Relaxed structures: Fm-3m Pt(111) on R-3m MoB2(10-14)

14 cells of Pt(111) on 4 of MoB2(10-14), with [1-43] along [4-40-1]; the film is strained by +2.1% and −2.2% in the plane and +0.2% along its normal. The learned potential PET-MAD placed the film on the substrate, for up to three pairs of terminations. DFT then relaxed up to 6 Å on each side of the interface, with the rest of the substrate held and the rest of the film rigid, and the same atoms of each slab alone.

The interface (B80Mo40Pt84), relaxed in r2SCAN+rVV10:
204
Lattice="6.0189 7.7869 0 -6.0189 7.7869 0 0 0 38.4" pbc="T T F"
B 0 2.348 7.422
B -3.01 10.135 7.422
B 0 10.135 7.422
B 3.009 10.135 7.422
Mo -4.514 8.423 7.515
Mo -1.505 8.423 7.515
Mo 1.504 8.423 7.515
Mo 4.514 8.423 7.515
B -3.011 6.716 7.59
B -0.002 6.716 7.59
B 3.008 6.717 7.59
B -0.002 14.503 7.59
B -1.505 2.852 7.991
B 1.504 2.852 7.991
B -1.505 10.639 7.991
B 1.504 10.639 7.991
B -4.517 6.287 8.238
B -1.507 6.287 8.238
B 1.502 6.287 8.238
B 4.512 6.287 8.238
Mo -3.009 4.539 8.375
Mo 0.001 4.539 8.375
Mo 3.01 4.539 8.375
Mo 0.001 12.325 8.375
B -4.516 7.708 9.65
B -1.506 7.708 9.65
B 1.503 7.708 9.65
B 4.513 7.708 9.65
Mo 0.001 1.704 9.706
B -1.506 3.507 9.739
B 1.504 3.507 9.739
Mo -3.009 9.491 9.706
Mo 0.001 9.491 9.706
Mo 3.01 9.491 9.706
B -1.506 11.294 9.739
B 1.504 11.294 9.739
B -0.001 3.865 10.545
B -3.011 11.652 10.545
B -0.001 11.652 10.545
B 3.008 11.652 10.545
Mo -1.505 5.695 10.638
Mo 1.504 5.695 10.638
Mo -1.505 13.482 10.638
Mo 1.505 13.482 10.638
B -3.01 7.494 10.7
B -0.001 7.494 10.7
B 3.009 7.494 10.7
B -0.001 15.281 10.7
B 0 1.071 11.96
Mo -1.505 2.881 12.029
Mo 1.505 2.881 12.029
B -3.01 8.858 11.96
B 0 8.858 11.96
B 3.01 8.858 11.96
Mo -1.505 10.668 12.029
Mo 1.505 10.668 12.029
B -3.01 4.708 12.088
B 0 4.708 12.088
B 3.01 4.708 12.088
B 0 12.495 12.088
B -1.502 5.062 12.882
B 1.506 5.054 12.888
B -1.506 12.841 12.882
B 1.503 12.845 12.878
Mo -3.005 6.882 12.959
Mo 0.003 6.872 12.951
Mo 3.007 6.876 12.959
B -4.514 8.69 13.033
B -1.505 8.687 13.033
B 1.501 8.684 13.024
B 4.516 8.687 13.014
Mo -0.003 14.662 12.952
B -1.5 2.24 14.269
B 1.507 2.242 14.295
Mo -3.008 4.071 14.339
B -1.509 10.023 14.297
B 1.502 10.022 14.28
Mo -0.004 4.077 14.363
Mo 3.016 4.059 14.372
B -4.512 5.891 14.418
B -1.501 5.892 14.432
B 1.504 5.87 14.446
B 4.515 5.878 14.427
Mo -0.003 11.852 14.36
B 3.013 6.235 15.231
B -3.009 6.252 15.233
Mo 4.522 8.055 15.249
B 0.003 14.031 15.224
B -0.002 2.064 15.326
B 0.004 6.249 15.257
Mo 1.505 8.041 15.275
Mo -4.519 8.06 15.274
Mo -1.504 8.056 15.318
B -0.006 9.845 15.328
B 3.014 9.849 15.298
B -3.011 9.843 15.358
B -0.035 3.404 16.609
Mo -1.521 5.225 16.642
B -3.012 11.176 16.647
B 0 11.189 16.59
B 3.038 11.203 16.558
Mo -1.505 12.986 16.65
Mo 1.507 13.028 16.613
Mo 1.537 5.206 16.66
B -3.03 7.01 16.839
B 3.025 7.026 16.791
B 0.012 7.062 16.844
B 0.008 14.815 16.793
B 1.532 10.948 17.439
Mo -0.054 1.424 17.547
B 1.482 3.146 17.55
Mo 3.022 9.212 17.5
B -1.541 3.202 17.607
B 4.523 7.347 17.566
Mo -3.036 9.155 17.583
Mo 0.09 9.222 17.584
B -1.494 10.958 17.594
B -4.539 7.263 17.749
B -1.53 7.346 17.677
B 1.575 7.331 17.68
Pt 0.072 6.154 18.907
Pt -2.025 4.524 19.343
Pt -0.858 12.051 19.333
Pt 1.446 13.495 19.38
Pt 0.601 3.44 19.486
Pt 2.632 5.32 19.514
Pt 1.697 10.805 19.503
Pt 4.782 6.988 19.588
Pt -4.794 8.396 19.645
Pt -2.282 7.335 19.669
Pt 1.996 8.012 19.665
Pt 4.357 9.66 19.702
Pt -2.888 10.398 19.835
Pt -0.492 9.249 19.999
Pt -0.447 4.85 21.742
Pt 4.241 5.492 21.847
Pt -3.012 5.905 21.828
Pt 0.799 12.124 21.791
Pt 0.023 2.045 21.901
Pt 1.644 6.554 21.896
Pt 3.817 8.227 21.931
Pt 3.405 11.005 21.857
Pt 0.444 14.852 21.883
Pt 2.054 3.835 21.965
Pt -0.876 7.569 22.002
Pt -3.402 8.728 21.983
Pt 1.226 9.379 22.02
Pt -1.389 10.579 22.087
Pt -1.022 3.378 24.134
Pt 2.393 12.276 24.139
Pt -0.186 13.414 24.14
Pt 1.558 2.281 24.2
Pt 1.065 5.091 24.181
Pt -1.477 6.121 24.169
Pt 3.255 6.763 24.178
Pt -4.016 7.249 24.168
Pt 0.68 7.847 24.215
Pt 5.443 8.391 24.173
Pt -1.881 8.961 24.237
Pt 2.846 9.53 24.188
Pt 0.244 10.674 24.223
Pt -2.375 11.813 24.226
Pt 0.533 3.593 26.431
Pt -2.047 4.705 26.431
Pt 2.682 5.262 26.431
Pt 0.103 6.374 26.431
Pt 4.832 6.93 26.431
Pt -2.477 7.486 26.431
Pt 2.252 8.043 26.431
Pt -5.056 8.599 26.431
Pt -0.327 9.155 26.431
Pt 4.402 9.711 26.431
Pt -2.907 10.268 26.431
Pt 1.823 10.824 26.431
Pt -0.757 11.936 26.431
Pt 1.393 13.605 26.431
Pt -0.034 2.102 28.682
Pt 2.116 3.77 28.682
Pt -0.463 4.883 28.682
Pt -3.043 5.995 28.682
Pt 1.686 6.551 28.682
Pt -0.893 7.664 28.682
Pt 3.836 8.22 28.682
Pt -3.473 8.776 28.682
Pt 1.256 9.332 28.682
Pt -1.323 10.445 28.682
Pt 3.406 11.001 28.682
Pt 0.826 12.113 28.682
Pt -1.753 13.226 28.682
Pt 0.396 14.894 28.682
Pt 1.544 2.286 30.972
Pt -1.035 3.399 30.972
Pt 1.114 5.067 30.972
Pt -1.465 6.18 30.972
Pt 3.264 6.736 30.972
Pt -4.045 7.292 30.972
Pt 0.685 7.848 30.972
Pt 5.414 8.405 30.972
Pt -1.895 8.961 30.972
Pt 2.834 9.517 30.972
Pt 0.255 10.63 30.972
Pt -2.325 11.742 30.972
Pt 2.404 12.298 30.972
Pt -0.175 13.411 30.972

The strained slab of Fm-3m Pt(111) alone (Pt84), relaxed in r2SCAN+rVV10:
84
Lattice="6.0189 7.7869 0 -6.0189 7.7869 0 0 0 25.6" pbc="T T F"
Pt 0.51 3.598 7.176
Pt -2.07 4.711 7.176
Pt 2.658 5.269 7.177
Pt 0.079 6.38 7.177
Pt 4.81 6.936 7.177
Pt -2.499 7.492 7.176
Pt 2.23 8.048 7.177
Pt -5.08 8.605 7.176
Pt -0.351 9.162 7.177
Pt 4.378 9.718 7.176
Pt -2.93 10.274 7.176
Pt 1.8 10.83 7.177
Pt -0.78 11.942 7.177
Pt 1.369 13.611 7.176
Pt -0.035 2.092 9.457
Pt 2.113 3.762 9.458
Pt -0.465 4.873 9.457
Pt -3.044 5.985 9.457
Pt 1.682 6.544 9.458
Pt -0.896 7.656 9.458
Pt 3.833 8.212 9.457
Pt -3.475 8.767 9.457
Pt 1.252 9.326 9.458
Pt -1.327 10.438 9.458
Pt 3.404 10.992 9.458
Pt 0.823 12.106 9.457
Pt -1.757 13.219 9.458
Pt 0.395 14.886 9.458
Pt 1.548 2.255 11.695
Pt -1.031 3.367 11.695
Pt 1.117 5.037 11.695
Pt -1.461 6.149 11.695
Pt 3.266 6.706 11.696
Pt -4.041 7.261 11.695
Pt 0.687 7.819 11.695
Pt 5.417 8.374 11.695
Pt -1.892 8.93 11.695
Pt 2.837 9.487 11.695
Pt 0.257 10.6 11.696
Pt -2.323 11.712 11.695
Pt 2.408 12.267 11.695
Pt -0.172 13.38 11.695
Pt 0.554 3.536 13.925
Pt -2.026 4.648 13.925
Pt 2.703 5.205 13.925
Pt 0.124 6.317 13.925
Pt 4.853 6.873 13.925
Pt -2.456 7.429 13.925
Pt 2.274 7.986 13.925
Pt -5.035 8.542 13.925
Pt -0.306 9.098 13.925
Pt 4.423 9.654 13.925
Pt -2.886 10.21 13.925
Pt 1.844 10.767 13.925
Pt -0.736 11.879 13.925
Pt 1.414 13.548 13.925
Pt -0.013 2.045 16.176
Pt 2.137 3.713 16.176
Pt -0.442 4.826 16.176
Pt -3.022 5.938 16.176
Pt 1.707 6.494 16.176
Pt -0.872 7.607 16.176
Pt 3.857 8.163 16.176
Pt -3.452 8.719 16.176
Pt 1.277 9.275 16.176
Pt -1.302 10.388 16.176
Pt 3.427 10.944 16.176
Pt 0.847 12.056 16.176
Pt -1.732 13.169 16.176
Pt 0.417 14.837 16.176
Pt 1.565 2.229 18.467
Pt -1.014 3.342 18.467
Pt 1.135 5.01 18.467
Pt -1.444 6.123 18.467
Pt 3.285 6.679 18.467
Pt -4.023 7.235 18.467
Pt 0.706 7.791 18.467
Pt 5.435 8.348 18.467
Pt -1.874 8.904 18.467
Pt 2.855 9.46 18.467
Pt 0.276 10.572 18.467
Pt -2.304 11.685 18.467
Pt 2.425 12.241 18.467
Pt -0.154 13.354 18.467
